Relaxed structures from a DFT study of gaseous Ni(CO)3(N2); name: tricarbonyl(dinitrogen)nickel

They can include metastable forms and fragments. An ion may have rearranged or come apart. Learned potentials proposed many of the starting structures.

The neutral form of Ni(CO)3(N2) (3 C, 2 N, 1 Ni and 3 O atoms, singlet), relaxed in ωB97X-D3(BJ):
9
pbc="F F F"
Ni 0.065 -0.005 -0.028
C 0.47 -1.78 -0.077
O 0.782 -2.869 -0.134
C 0.012 0.72 -1.698
O 0.047 1.156 -2.745
C 1.198 0.911 1.065
O 1.956 1.463 1.703
N -1.764 0.158 0.745
N -2.767 0.246 1.17

The cation of Ni(CO)3(N2) (3 C, 2 N, 1 Ni and 3 O atoms, charge +1, doublet), relaxed in ωB97X-D3(BJ):
9
pbc="F F F"
Ni 0.045 0 -0.028
C 0.151 -1.964 -0.228
O 0.288 -3.07 -0.318
C 0.595 0.587 -1.831
O 0.861 0.934 -2.86
C 1.025 1.294 1.102
O 1.642 1.972 1.742
N -1.812 0.086 0.979
N -2.795 0.161 1.443

The anion of Ni(CO)3(N2) (3 C, 2 N, 1 Ni and 3 O atoms, charge -1, doublet), relaxed in ωB97X-D3(BJ):
9
pbc="F F F"
Ni 0.604 0.013 -0.684
C -0.519 -1.339 -0.506
O -1.262 -2.22 -0.379
C 1.793 0.024 -1.993
O 2.571 0.03 -2.852
C 0.522 1.356 0.462
O 0.459 2.233 1.219
N -2.452 0.204 2.052
N -1.716 -0.301 2.68
